Relaxed structures: I41md NbP(001) on Fm-3m Li3Sb(111)

10 cells of NbP(001) on 6 of Li3Sb(111), with [1-10] along [10-1]; the film is strained by +1.7% and −2.1% in the plane and +0.3% along its normal. The learned potential PET-MAD placed the film on the substrate, for up to three pairs of terminations. DFT then relaxed up to 6 Å on each side of the interface, with the rest of the substrate held and the rest of the film rigid, and the same atoms of each slab alone.

The interface (108 Li, 50 Nb, 50 P and 36 Sb atoms), relaxed in r2SCAN+rVV10:
244
Lattice="-9.2287 0 0 -2.3072 -11.9885 0 0 0 50.4" pbc="T T F"
Li -4.629 -8.006 7.616
Li -6.936 -4.01 7.616
Li -0.014 -0.013 7.616
Li -9.085 -10.578 8.04
Li -2.163 -6.582 8.04
Li -4.47 -2.586 8.04
Li -4.789 -10.763 8.148
Li -7.096 -6.767 8.148
Li -9.403 -2.771 8.148
Sb -2.381 -9.37 8.768
Sb -4.688 -5.374 8.768
Sb -6.995 -1.378 8.768
Sb -6.87 -9.3 9.027
Sb -9.177 -5.304 9.027
Sb -2.256 -1.308 9.027
Li -9.268 -8.023 9.652
Li -2.347 -4.027 9.652
Li -4.654 -0.03 9.652
Li -11.526 -11.984 10.054
Li -4.604 -7.988 10.054
Li -6.911 -3.992 10.054
Li -4.709 -10.715 10.855
Li -9.12 -10.611 10.906
Li -7.016 -6.719 10.855
Li -2.199 -6.615 10.906
Li -9.323 -2.723 10.855
Li -4.506 -2.619 10.906
Li -2.319 -9.338 11.716
Li -4.626 -5.342 11.716
Li -6.934 -1.346 11.716
Li -6.899 -9.314 11.816
Li -9.206 -5.318 11.816
Li -2.284 -1.322 11.816
Sb -9.229 -7.992 12.723
Sb -4.614 -7.992 12.723
Sb -6.921 -3.996 12.723
Sb -2.307 -3.996 12.723
Sb -4.614 0 12.723
Sb 0 0 12.723
Li -9.229 -10.656 13.665
Li -4.614 -10.656 13.665
Li -6.922 -6.66 13.665
Li -2.307 -6.66 13.665
Li -9.229 -2.664 13.665
Li -4.614 -2.664 13.665
Li -6.921 -9.324 14.607
Li -2.307 -9.324 14.607
Li -9.229 -5.328 14.607
Li -4.614 -5.328 14.607
Li -6.921 -1.332 14.607
Li -2.307 -1.332 14.607
Li -9.229 -7.992 15.548
Li -4.614 -7.992 15.548
Li -6.921 -3.996 15.548
Li -2.307 -3.996 15.548
Li -4.614 0 15.548
Li 0 0 15.548
Sb -9.229 -10.656 16.49
Sb -4.614 -10.656 16.49
Sb -6.922 -6.66 16.49
Sb -2.307 -6.66 16.49
Sb -9.229 -2.664 16.49
Sb -4.614 -2.664 16.49
Li -6.921 -9.324 17.432
Li -2.307 -9.324 17.432
Li -9.229 -5.328 17.432
Li -4.614 -5.328 17.432
Li -6.921 -1.332 17.432
Li -2.307 -1.332 17.432
Li -9.229 -7.992 18.374
Li -4.614 -7.992 18.374
Li -6.921 -3.996 18.374
Li -2.307 -3.996 18.374
Li -4.614 0 18.374
Li 0 0 18.374
Li -9.229 -10.656 19.316
Li -4.614 -10.656 19.316
Li -6.922 -6.66 19.316
Li -2.307 -6.66 19.316
Li -9.229 -2.664 19.316
Li -4.614 -2.664 19.316
Sb -6.921 -9.324 20.258
Sb -2.307 -9.324 20.258
Sb -9.229 -5.328 20.258
Sb -4.614 -5.328 20.258
Sb -6.921 -1.332 20.258
Sb -2.307 -1.332 20.258
Li -9.229 -7.992 21.2
Li -4.614 -7.992 21.2
Li -6.921 -3.996 21.2
Li -2.307 -3.996 21.2
Li -4.614 0 21.2
Li 0 0 21.2
Li -9.229 -10.656 22.142
Li -4.614 -10.656 22.142
Li -6.922 -6.66 22.142
Li -2.307 -6.66 22.142
Li -9.229 -2.664 22.142
Li -4.614 -2.664 22.142
Li -6.921 -9.324 23.084
Li -2.307 -9.324 23.084
Li -9.229 -5.328 23.084
Li -4.614 -5.328 23.084
Li -6.921 -1.332 23.084
Li -2.307 -1.332 23.084
Sb -6.902 -11.98 23.98
Sb -11.48 -11.935 24.025
Sb -6.938 -3.982 23.974
Sb -2.303 -4.017 23.99
Sb -9.283 -7.964 24.064
Sb -4.656 -7.984 24.104
Li -4.635 -10.675 24.943
Li -7.027 -6.591 24.921
Li -4.548 -2.655 24.881
Li -9.214 -2.572 24.888
Li -9.131 -10.602 24.992
Li -2.393 -6.632 25.048
Li -2.413 -9.348 25.68
Li -9.402 -5.164 25.784
Li -4.86 -5.374 25.868
Li -6.67 -1.272 25.927
Li -6.952 -9.065 25.977
Li -2.138 -1.271 26.16
Li -6.663 -11.872 26.746
Li -7.112 -3.99 26.728
Li -11.146 -11.946 26.836
Li -9.339 -7.781 26.845
Li -2.541 -4.123 26.789
Li -4.572 -8.021 27.136
Sb -9.532 -2.728 27.615
Sb -4.891 -2.609 27.59
Sb -6.853 -6.471 27.735
Sb -4.156 -10.718 27.764
Sb -8.844 -10.527 27.875
Sb -2.433 -6.629 28.038
Li -1.892 -9.32 28.365
Li -6.249 -9.83 28.692
Li -9.543 -5.213 28.656
Li -4.891 -5.061 28.673
Li -7.356 -2.665 28.915
Li -2.749 -2.727 28.937
Li -8.099 -8.111 29.015
Li -0.748 -0.6 29.045
Li -5.407 -0.515 29.042
Nb -5.494 -7.631 30.495
Nb -3.19 -10.053 30.644
Nb -10.173 -7.619 30.611
Nb -7.558 -5.28 30.562
Nb -2.937 -5.25 30.634
Nb -5.3 -2.87 30.587
Nb -0.69 -2.88 30.598
Nb -3.072 -0.373 30.646
Nb -7.82 -10.07 30.739
Nb -7.686 -0.357 30.672
P -7.781 -7.638 31.445
P -9.87 -5.266 31.444
P -5.281 -5.263 31.424
P -7.617 -2.837 31.439
P -3.01 -2.823 31.449
P -10.141 -9.982 31.506
P -5.495 -9.982 31.472
P -3.202 -7.634 31.487
P -5.372 -0.491 31.481
P -0.764 -0.469 31.477
Nb -6.535 -6.439 33.349
Nb -11.174 -11.246 33.41
Nb -6.551 -11.235 33.398
Nb -8.875 -8.832 33.398
Nb -4.262 -8.848 33.392
Nb -1.925 -6.441 33.374
Nb -4.206 -4.052 33.371
Nb -8.814 -4.048 33.373
Nb -6.536 -1.643 33.382
Nb -1.922 -1.634 33.381
P -8.859 -11.238 34.342
P -4.249 -11.242 34.343
P -6.564 -8.832 34.339
P -1.948 -8.835 34.345
P -8.84 -6.432 34.335
P -4.234 -6.436 34.339
P -6.518 -4.046 34.327
P -1.906 -4.04 34.327
P -8.847 -1.655 34.34
P -4.232 -1.653 34.338
Nb -10.003 -10.038 36.239
Nb -5.389 -10.038 36.239
Nb -7.696 -7.641 36.239
Nb -3.082 -7.641 36.239
Nb -10.003 -5.243 36.239
Nb -5.389 -5.243 36.239
Nb -7.696 -2.845 36.239
Nb -3.082 -2.845 36.239
Nb -5.389 -0.448 36.239
Nb -0.775 -0.448 36.239
P -7.695 -10.038 37.19
P -3.08 -10.038 37.19
P -10.002 -7.64 37.19
P -5.387 -7.64 37.19
P -7.695 -5.243 37.19
P -3.08 -5.243 37.19
P -5.387 -2.845 37.19
P -0.773 -2.845 37.19
P -7.695 -0.447 37.19
P -3.08 -0.447 37.19
Nb -8.846 -11.238 39.079
Nb -4.232 -11.238 39.079
Nb -6.539 -8.84 39.079
Nb -1.925 -8.84 39.079
Nb -8.846 -6.442 39.079
Nb -4.232 -6.442 39.079
Nb -6.539 -4.045 39.079
Nb -1.925 -4.045 39.079
Nb -8.846 -1.647 39.079
Nb -4.232 -1.647 39.079
P -11.154 -11.237 40.053
P -6.539 -11.237 40.053
P -8.846 -8.839 40.053
P -4.232 -8.839 40.053
P -6.539 -6.442 40.053
P -1.925 -6.442 40.053
P -8.846 -4.044 40.053
P -4.232 -4.044 40.053
P -6.539 -1.647 40.053
P -1.925 -1.647 40.053
Nb -7.693 -10.041 41.987
Nb -3.079 -10.041 41.987
Nb -10 -7.644 41.987
Nb -5.386 -7.644 41.987
Nb -7.693 -5.246 41.987
Nb -3.079 -5.246 41.987
Nb -5.386 -2.848 41.987
Nb -0.772 -2.848 41.987
Nb -7.693 -0.451 41.987
Nb -3.079 -0.451 41.987
P -10.002 -10.042 42.884
P -5.388 -10.042 42.884
P -7.695 -7.644 42.884
P -3.08 -7.644 42.884
P -10.002 -5.247 42.884
P -5.388 -5.247 42.884
P -7.695 -2.849 42.884
P -3.081 -2.849 42.884
P -5.388 -0.451 42.884
P -0.773 -0.451 42.884

The strained slab of I41md NbP(001) alone (50 Nb and 50 P atoms), relaxed in r2SCAN+rVV10:
100
Lattice="-9.2287 0 0 -2.3072 -11.9885 0 0 0 25.6" pbc="T T F"
Nb -7.7 -10.009 6.63
Nb -3.086 -10.009 6.63
Nb -10.007 -7.611 6.63
Nb -5.393 -7.611 6.63
Nb -7.7 -5.213 6.63
Nb -3.086 -5.214 6.63
Nb -5.393 -2.816 6.63
Nb -0.778 -2.816 6.63
Nb -7.7 -0.418 6.63
Nb -3.086 -0.418 6.63
P -10.007 -10.009 7.457
P -5.393 -10.009 7.457
P -7.7 -7.611 7.457
P -3.086 -7.611 7.457
P -10.007 -5.213 7.457
P -5.393 -5.213 7.457
P -7.7 -2.816 7.457
P -3.086 -2.816 7.457
P -5.393 -0.418 7.457
P -0.778 -0.418 7.457
Nb -11.161 -11.207 9.374
Nb -6.546 -11.207 9.375
Nb -8.853 -8.81 9.374
Nb -4.239 -8.81 9.375
Nb -6.546 -6.412 9.374
Nb -1.932 -6.412 9.375
Nb -8.853 -4.014 9.375
Nb -4.239 -4.014 9.374
Nb -6.546 -1.617 9.375
Nb -1.932 -1.617 9.374
P -8.853 -11.207 10.331
P -4.239 -11.208 10.331
P -6.546 -8.81 10.331
P -1.932 -8.81 10.331
P -8.853 -6.412 10.331
P -4.239 -6.412 10.331
P -6.546 -4.014 10.331
P -1.932 -4.014 10.331
P -8.853 -1.617 10.331
P -4.239 -1.617 10.331
Nb -10.007 -10.009 12.232
Nb -5.393 -10.009 12.232
Nb -7.7 -7.611 12.232
Nb -3.086 -7.611 12.232
Nb -10.007 -5.213 12.232
Nb -5.393 -5.213 12.232
Nb -7.7 -2.816 12.232
Nb -3.086 -2.816 12.232
Nb -5.393 -0.418 12.232
Nb -0.778 -0.418 12.232
P -7.699 -10.008 13.183
P -3.084 -10.008 13.183
P -10.006 -7.611 13.183
P -5.391 -7.611 13.183
P -7.699 -5.213 13.183
P -3.084 -5.213 13.183
P -5.391 -2.815 13.183
P -0.777 -2.815 13.183
P -7.699 -0.418 13.183
P -3.084 -0.418 13.183
Nb -8.85 -11.208 15.073
Nb -4.236 -11.208 15.073
Nb -6.543 -8.81 15.073
Nb -1.929 -8.81 15.073
Nb -8.85 -6.413 15.073
Nb -4.236 -6.413 15.073
Nb -6.543 -4.015 15.073
Nb -1.929 -4.015 15.073
Nb -8.85 -1.617 15.073
Nb -4.236 -1.617 15.073
P -11.158 -11.208 16.046
P -6.543 -11.208 16.046
P -8.85 -8.81 16.046
P -4.236 -8.81 16.046
P -6.543 -6.412 16.046
P -1.929 -6.412 16.046
P -8.85 -4.015 16.046
P -4.236 -4.015 16.046
P -6.543 -1.617 16.046
P -1.929 -1.617 16.046
Nb -7.697 -10.012 17.98
Nb -3.083 -10.012 17.98
Nb -10.004 -7.614 17.98
Nb -5.39 -7.614 17.98
Nb -7.697 -5.216 17.98
Nb -3.083 -5.216 17.98
Nb -5.39 -2.819 17.98
Nb -0.776 -2.819 17.98
Nb -7.697 -0.421 17.98
Nb -3.083 -0.421 17.98
P -10.006 -10.012 18.877
P -5.392 -10.012 18.877
P -7.699 -7.615 18.877
P -3.084 -7.615 18.877
P -10.006 -5.217 18.877
P -5.392 -5.217 18.877
P -7.699 -2.819 18.877
P -3.084 -2.819 18.877
P -5.392 -0.421 18.877
P -0.777 -0.421 18.877
